Relaxed structures: Fm-3m PaN(111) on R-3m NaRhO2(0001)

3 cells of PaN(111) on 4 of NaRhO2(0001), with [11-2] along [1-210]; the film is strained by +2.9% and +2.9% in the plane and −4.4% along its normal. The learned potential PET-MAD placed the film on the substrate, for up to three pairs of terminations. DFT then relaxed up to 6 Å on each side of the interface, with the rest of the substrate held and the rest of the film rigid, and the same atoms of each slab alone.

The interface (15 N, 16 Na, 32 O, 15 Pa and 16 Rh atoms), relaxed in r2SCAN+rVV10:
94
Lattice="-6.2216 0 0 3.1108 -5.3881 0 0 0 48" pbc="T T F"
Na -1.58 -4.508 6.995
Na -3.136 -1.814 6.995
O -3.101 -5.383 8.332
O -4.656 -2.689 8.332
O -1.566 -2.701 8.279
O -3.122 -0.007 8.279
Rh 0.008 -3.586 9.305
Rh -1.547 -0.892 9.305
Rh -3.118 -3.595 9.353
Rh -4.673 -0.901 9.353
O -1.541 -4.481 10.374
O 1.54 -4.498 10.36
O -3.097 -1.787 10.374
O -0.015 -1.804 10.36
Na -4.664 -2.694 11.843
Na -1.553 -2.696 11.849
Na -6.219 0 11.843
Na -3.108 -0.002 11.849
O -3.111 -3.592 13.334
O 0 -3.592 13.334
O -4.666 -0.898 13.334
O -1.555 -0.898 13.334
Rh -1.555 -4.49 14.362
Rh 1.555 -4.49 14.362
Rh -3.111 -1.796 14.362
Rh 0 -1.796 14.362
O -1.555 -2.694 15.391
O 1.555 -2.694 15.391
O -3.111 0 15.391
O 0 0 15.391
Na -3.111 -3.592 16.889
Na 0 -3.592 16.889
Na -4.666 -0.898 16.889
Na -1.555 -0.898 16.889
O -1.555 -4.49 18.386
O 1.555 -4.49 18.386
O -3.111 -1.796 18.386
O 0 -1.796 18.386
Rh -1.555 -2.694 19.415
Rh 1.555 -2.694 19.415
Rh -3.111 0 19.415
Rh 0 0 19.415
O -3.111 -3.592 20.443
O 0 -3.592 20.443
O -4.666 -0.898 20.443
O -1.555 -0.898 20.443
Na -1.556 -4.488 21.952
Na 1.554 -4.488 21.953
Na -3.112 -1.794 21.952
Na -0.001 -1.794 21.953
O -3.101 -5.379 23.465
O -4.657 -2.684 23.466
O -1.567 -2.696 23.46
O -3.123 -0.003 23.459
Rh -3.118 -3.592 24.5
Rh 0.004 -3.585 24.471
Rh -4.675 -0.898 24.501
Rh -1.551 -0.891 24.472
O 1.547 -4.491 25.445
O -0.014 -1.798 25.449
O -1.545 -4.482 25.486
O -3.102 -1.783 25.49
Na 0.024 -5.366 26.888
Na -1.565 -2.693 26.888
N 0.985 -5.371 29.162
N -2.027 -3.519 29.164
N -5.183 -1.76 29.247
Pa -3.115 -5.34 29.963
Pa 0.004 -3.551 30.1
Pa -3.113 -1.758 30.096
N -1.075 -5.341 31.442
N -4.124 -3.59 31.438
N -1.025 -1.719 31.442
Pa 1.037 -5.348 32.904
Pa -2.077 -3.554 32.904
Pa -5.189 -1.752 32.904
N -3.112 -5.346 34.29
N -0.001 -3.55 34.29
N -3.112 -1.754 34.29
Pa -1.04 -5.347 35.653
Pa -4.15 -3.551 35.653
Pa -1.04 -1.755 35.653
N 1.028 -5.341 36.978
N -2.083 -3.545 36.978
N -5.194 -1.749 36.978
Pa -3.107 -5.34 38.406
Pa 0.004 -3.544 38.406
Pa -3.107 -1.748 38.406
N -1.041 -5.337 39.848
N -4.152 -3.541 39.848
N -1.041 -1.745 39.848
Pa 1.042 -5.335 41.014
Pa -2.068 -3.539 41.014
Pa -5.179 -1.743 41.014

The strained slab of Fm-3m PaN(111) alone (15 N and 15 Pa atoms), relaxed in r2SCAN+rVV10:
30
Lattice="-6.2216 0 0 3.1108 -5.3881 0 0 0 25.6" pbc="T T F"
N 1.02 -5.325 6.955
N -2.091 -3.529 6.955
N -5.202 -1.733 6.955
Pa -3.128 -5.325 7.724
Pa -0.017 -3.529 7.724
Pa -3.128 -1.733 7.724
N -1.055 -5.326 9.152
N -4.166 -3.53 9.152
N -1.055 -1.734 9.152
Pa 1.019 -5.327 10.594
Pa -2.092 -3.531 10.595
Pa -5.203 -1.735 10.595
N -3.128 -5.326 11.984
N -0.017 -3.53 11.984
N -3.128 -1.734 11.984
Pa -1.056 -5.326 13.348
Pa -4.166 -3.53 13.348
Pa -1.056 -1.734 13.348
N 1.012 -5.321 14.672
N -2.099 -3.525 14.672
N -5.21 -1.729 14.672
Pa -3.123 -5.319 16.101
Pa -0.013 -3.523 16.101
Pa -3.123 -1.727 16.101
N -1.057 -5.316 17.542
N -4.168 -3.52 17.542
N -1.057 -1.724 17.542
Pa 1.026 -5.314 18.709
Pa -2.084 -3.518 18.709
Pa -5.195 -1.722 18.709

The interface (15 N, 16 Na, 32 O, 15 Pa and 16 Rh atoms), relaxed in r2SCAN+rVV10:
94
Lattice="-6.2216 0 0 3.1108 -5.3881 0 0 0 48" pbc="T T F"
Na -1.58 -4.508 6.562
Na -3.136 -1.814 6.562
O -1.566 -2.701 7.845
O -3.122 -0.007 7.845
O -3.101 -5.383 7.898
O -4.656 -2.689 7.898
Rh -3.118 -3.595 8.919
Rh 0.008 -3.586 8.871
Rh -4.673 -0.901 8.919
Rh -1.547 -0.892 8.871
O -1.541 -4.481 9.94
O 1.54 -4.498 9.926
O -3.097 -1.787 9.94
O -0.015 -1.804 9.926
Na -4.664 -2.694 11.409
Na -1.553 -2.696 11.415
Na -6.219 0 11.409
Na -3.108 -0.002 11.415
O -3.111 -3.592 12.9
O 0 -3.592 12.9
O -4.666 -0.898 12.9
O -1.555 -0.898 12.9
Rh -1.555 -4.49 13.929
Rh 1.555 -4.49 13.929
Rh -3.111 -1.796 13.929
Rh 0 -1.796 13.929
O -1.555 -2.694 14.957
O 1.555 -2.694 14.957
O -3.111 0 14.957
O 0 0 14.957
Na -3.111 -3.592 16.455
Na 0 -3.592 16.455
Na -4.666 -0.898 16.455
Na -1.555 -0.898 16.455
O -1.555 -4.49 17.952
O 1.555 -4.49 17.952
O -3.111 -1.796 17.952
O 0 -1.796 17.952
Rh -1.555 -2.694 18.981
Rh 1.555 -2.694 18.981
Rh -3.111 0 18.981
Rh 0 0 18.981
O -3.111 -3.592 20.009
O 0 -3.592 20.009
O -4.666 -0.898 20.009
O -1.555 -0.898 20.009
Na -1.556 -4.489 21.513
Na 1.554 -4.49 21.513
Na -3.112 -1.795 21.513
Na -0.002 -1.796 21.513
O -3.104 -5.382 23.019
O -4.66 -2.688 23.02
O -1.567 -2.697 23.012
O -3.122 -0.004 23.012
Rh 0.003 -3.587 24.029
Rh -1.551 -0.892 24.029
Rh -3.12 -3.595 24.054
Rh -4.675 -0.9 24.055
O -1.552 -4.484 25.049
O 1.546 -4.491 25.014
O -3.103 -1.789 25.045
O -0.008 -1.799 25.014
Na 0.002 -5.376 26.408
Na -1.542 -2.687 26.412
Pa 1.198 -2.868 29.611
Pa -1.944 -4.67 29.68
Pa -1.91 -1.056 29.75
N 0.147 -4.626 30.946
N -2.984 -2.877 30.959
N 0.185 -1.094 30.979
Pa 2.224 -4.661 32.39
Pa -0.884 -2.869 32.382
Pa -3.995 -1.071 32.385
N -1.922 -4.663 33.764
N 1.19 -2.862 33.754
N -1.917 -1.07 33.774
Pa 0.155 -4.658 35.155
Pa -2.955 -2.862 35.155
Pa 0.155 -1.066 35.155
N 2.231 -4.658 36.516
N -0.88 -2.862 36.516
N -3.991 -1.066 36.516
Pa -1.912 -4.664 37.912
Pa 1.199 -2.868 37.912
Pa -1.912 -1.072 37.912
N 0.154 -4.657 39.184
N -2.957 -2.861 39.184
N 0.154 -1.065 39.184
Pa 2.232 -4.66 40.797
Pa -0.879 -2.864 40.797
Pa -3.99 -1.068 40.797
N -1.921 -4.66 41.599
N 1.19 -2.864 41.599
N -1.921 -1.068 41.599

The strained slab of Fm-3m PaN(111) alone (15 N and 15 Pa atoms), relaxed in r2SCAN+rVV10:
30
Lattice="-6.2216 0 0 3.1108 -5.3881 0 0 0 25.6" pbc="T T F"
Pa -1.946 -4.66 6.78
Pa 1.165 -2.864 6.78
Pa -1.946 -1.068 6.78
N 0.13 -4.656 8.056
N -2.981 -2.86 8.056
N 0.13 -1.064 8.056
Pa 2.204 -4.657 9.484
Pa -0.907 -2.86 9.484
Pa -4.018 -1.064 9.484
N -1.942 -4.654 10.867
N 1.169 -2.858 10.867
N -1.942 -1.062 10.867
Pa 0.133 -4.652 12.256
Pa -2.978 -2.856 12.256
Pa 0.133 -1.06 12.256
N 2.209 -4.651 13.617
N -0.902 -2.855 13.617
N -4.013 -1.059 13.617
Pa -1.934 -4.657 15.013
Pa 1.177 -2.861 15.013
Pa -1.934 -1.065 15.013
N 0.131 -4.65 16.285
N -2.979 -2.854 16.285
N 0.131 -1.058 16.285
Pa 2.21 -4.653 17.897
Pa -0.901 -2.857 17.897
Pa -4.012 -1.061 17.897
N -1.943 -4.653 18.7
N 1.168 -2.857 18.7
N -1.943 -1.061 18.7
